Relaxed surfaces of SnCu2Zn3Ni2 (R-3m)

Miller indices refer to the conventional cell with roughly a = 4.2 Å, c = 20.8 Å. A slab's termination, or an adsorbate's site, needn't be the most stable one. Unless it was free, the lattice is the bulk crystal's, which may come from another functional.

A (01-18) slab (8 Cu, 8 Ni, 4 Sn and 12 Zn atoms), relaxed in RPBE:
32
Lattice="4.2738 0 0 0 12.146 0 0 0 20.863" pbc="T T F"
Sn 2.137 9.322 6.781
Zn 2.137 0.19 7.026
Zn 2.137 3.124 7.191
Zn 2.137 6.226 7.192
Cu 0 1.596 7.338
Cu 0 4.496 7.308
Ni 0 7.988 7.406
Ni 0 10.837 7.371
Ni 2.137 7.963 9.246
Cu 2.137 10.805 9.151
Cu 2.137 1.572 9.276
Sn 0 6.292 9.313
Ni 2.137 4.661 9.378
Zn 0 0.114 9.467
Zn 0 3.095 9.45
Zn 0 9.414 9.479
Zn 2.137 0.071 11.384
Zn 2.137 6.39 11.413
Zn 2.137 9.371 11.396
Ni 0 4.824 11.485
Ni 0 1.522 11.617
Sn 2.137 3.193 11.55
Cu 0 7.912 11.587
Cu 0 10.826 11.712
Ni 2.137 1.496 13.457
Cu 2.137 7.889 13.525
Ni 2.137 10.794 13.492
Cu 2.137 4.989 13.555
Zn 0 3.259 13.671
Zn 0 6.361 13.672
Zn 0 9.295 13.837
Sn 0 0.163 14.082

A (01-18) slab with H added as an adsorbate (16 Cu, 1 H, 16 Ni, 8 Sn and 24 Zn atoms), relaxed in RPBE with the first 32 atoms held:
65
Lattice="8.5476 0 0 0 12.146 0 0 0 20.863" pbc="T T F"
Sn 2.137 9.322 5.531
Sn 6.411 9.322 5.531
Zn 2.137 0.19 5.776
Zn 6.411 0.19 5.776
Zn 2.137 3.124 5.941
Zn 6.411 3.124 5.941
Zn 2.137 6.226 5.942
Zn 6.411 6.226 5.942
Cu 0 1.596 6.088
Cu 4.274 1.596 6.088
Cu 0 4.496 6.058
Cu 4.274 4.496 6.058
Ni 0 10.837 6.121
Ni 4.274 10.837 6.121
Ni 0 7.988 6.156
Ni 4.274 7.988 6.156
Cu 2.137 10.805 7.901
Cu 6.411 10.805 7.901
Cu 2.137 1.572 8.026
Cu 6.411 1.572 8.026
Ni 2.137 7.963 7.996
Ni 6.411 7.963 7.996
Ni 2.137 4.661 8.128
Ni 6.411 4.661 8.128
Sn 0 6.292 8.063
Sn 4.274 6.292 8.063
Zn 0 0.114 8.217
Zn 4.274 0.114 8.217
Zn 0 3.095 8.2
Zn 4.274 3.095 8.2
Zn 0 9.414 8.229
Zn 4.274 9.414 8.229
Zn 2.143 0.039 10.144
Zn 6.415 0.081 10.135
Zn 2.139 9.379 10.117
Zn 6.42 9.371 10.149
Ni 0.018 4.817 10.214
Ni 4.264 4.801 10.203
Zn 2.145 6.409 10.18
Zn 6.414 6.373 10.167
Sn 2.135 3.191 10.322
Sn 6.417 3.196 10.287
Ni 0.013 1.532 10.365
Ni 4.269 1.541 10.357
Cu 0.014 7.921 10.358
Cu 4.278 7.932 10.357
Cu 0.003 10.821 10.472
Cu 4.284 10.816 10.465
Ni 2.131 1.45 12.201
Ni 6.421 1.53 12.213
Ni 6.398 10.825 12.245
Cu 2.119 5.006 12.321
Cu 6.407 4.96 12.32
Cu 6.387 7.832 12.288
Cu 2.121 7.902 12.318
Ni 2.134 10.724 12.318
Zn 4.283 3.277 12.421
Zn 8.535 3.271 12.425
Zn 4.265 6.331 12.403
Zn 8.532 6.352 12.425
Zn 4.35 9.299 12.608
Zn 8.448 9.292 12.585
Sn 4.283 0.182 12.825
Sn 8.539 0.157 12.842
H 2.409 9.4 13.236

A (01-18) slab with H added as an adsorbate (16 Cu, 1 H, 16 Ni, 8 Sn and 24 Zn atoms), relaxed in RPBE with the first 32 atoms held:
65
Lattice="8.5476 0 0 0 12.146 0 0 0 20.863" pbc="T T F"
Sn 2.137 9.322 5.531
Sn 6.411 9.322 5.531
Zn 2.137 0.19 5.776
Zn 6.411 0.19 5.776
Zn 2.137 3.124 5.941
Zn 6.411 3.124 5.941
Zn 2.137 6.226 5.942
Zn 6.411 6.226 5.942
Cu 0 1.596 6.088
Cu 4.274 1.596 6.088
Cu 0 4.496 6.058
Cu 4.274 4.496 6.058
Ni 0 10.837 6.121
Ni 4.274 10.837 6.121
Ni 0 7.988 6.156
Ni 4.274 7.988 6.156
Cu 2.137 10.805 7.901
Cu 6.411 10.805 7.901
Cu 2.137 1.572 8.026
Cu 6.411 1.572 8.026
Ni 2.137 7.963 7.996
Ni 6.411 7.963 7.996
Ni 2.137 4.661 8.128
Ni 6.411 4.661 8.128
Sn 0 6.292 8.063
Sn 4.274 6.292 8.063
Zn 0 0.114 8.217
Zn 4.274 0.114 8.217
Zn 0 3.095 8.2
Zn 4.274 3.095 8.2
Zn 0 9.414 8.229
Zn 4.274 9.414 8.229
Zn 6.397 0.077 10.137
Zn 2.128 6.416 10.125
Zn 6.398 9.376 10.141
Zn 2.123 0.117 10.186
Zn 6.411 6.371 10.178
Zn 2.134 9.37 10.157
Sn 2.138 3.182 10.283
Sn 6.408 3.183 10.287
Ni 0.015 4.801 10.278
Ni 4.257 4.827 10.278
Cu 4.275 7.907 10.332
Cu 8.53 7.918 10.322
Ni 4.253 1.527 10.411
Ni 8.532 1.531 10.359
Cu 8.545 10.818 10.432
Cu 4.252 10.834 10.459
Ni 6.417 1.504 12.219
Ni 2.143 10.806 12.247
Ni 6.391 10.785 12.238
Cu 6.467 4.945 12.324
Cu 2.202 5.07 12.251
Cu 2.167 7.862 12.281
Cu 6.44 7.907 12.274
Ni 2.114 1.637 12.367
Zn 4.339 3.273 12.427
Zn 0.019 6.375 12.419
Zn 4.35 6.378 12.442
Zn -0.001 3.258 12.469
Zn 0.028 9.285 12.568
Zn 4.282 9.289 12.577
Sn 8.544 0.123 12.803
Sn 4.259 0.174 12.845
H 1.576 2.748 13.373

A (01-18) slab with H added as an adsorbate (16 Cu, 1 H, 16 Ni, 8 Sn and 24 Zn atoms), relaxed in RPBE with the first 32 atoms held:
65
Lattice="8.5476 0 0 0 12.146 0 0 0 20.863" pbc="T T F"
Sn 2.137 9.322 5.531
Sn 6.411 9.322 5.531
Zn 2.137 0.19 5.776
Zn 6.411 0.19 5.776
Zn 2.137 3.124 5.941
Zn 6.411 3.124 5.941
Zn 2.137 6.226 5.942
Zn 6.411 6.226 5.942
Cu 0 1.596 6.088
Cu 4.274 1.596 6.088
Cu 0 4.496 6.058
Cu 4.274 4.496 6.058
Ni 0 10.837 6.121
Ni 4.274 10.837 6.121
Ni 0 7.988 6.156
Ni 4.274 7.988 6.156
Cu 2.137 10.805 7.901
Cu 6.411 10.805 7.901
Cu 2.137 1.572 8.026
Cu 6.411 1.572 8.026
Ni 2.137 7.963 7.996
Ni 6.411 7.963 7.996
Ni 2.137 4.661 8.128
Ni 6.411 4.661 8.128
Sn 0 6.292 8.063
Sn 4.274 6.292 8.063
Zn 0 0.114 8.217
Zn 4.274 0.114 8.217
Zn 0 3.095 8.2
Zn 4.274 3.095 8.2
Zn 0 9.414 8.229
Zn 4.274 9.414 8.229
Zn 2.116 0.083 10.132
Zn 6.379 0.063 10.126
Zn 6.362 9.383 10.137
Ni 4.249 4.76 10.18
Zn 2.118 6.406 10.218
Zn 6.325 6.399 10.15
Zn 2.074 9.348 10.183
Sn 2.08 3.179 10.267
Sn 6.427 3.194 10.303
Ni 8.519 4.928 10.331
Cu 8.458 7.888 10.274
Ni 8.519 1.482 10.375
Ni 4.26 1.554 10.354
Cu 4.197 7.948 10.39
Cu 4.227 10.831 10.454
Cu 8.522 10.816 10.475
Ni 2.111 1.538 12.22
Ni 6.396 1.482 12.2
Cu 6.318 7.903 12.236
Ni 6.384 10.793 12.25
Ni 2.114 10.851 12.242
Cu 2.111 4.87 12.31
Cu 6.405 5.008 12.296
Zn 8.525 3.227 12.437
Zn 4.261 3.271 12.413
Zn 4.229 6.3 12.381
Zn 8.534 6.36 12.43
Cu 2.124 7.902 12.397
Zn 4.234 9.341 12.608
Zn 8.494 9.322 12.568
Sn 4.251 0.186 12.821
Sn 8.527 0.172 12.859
H 0.792 7.742 13.408
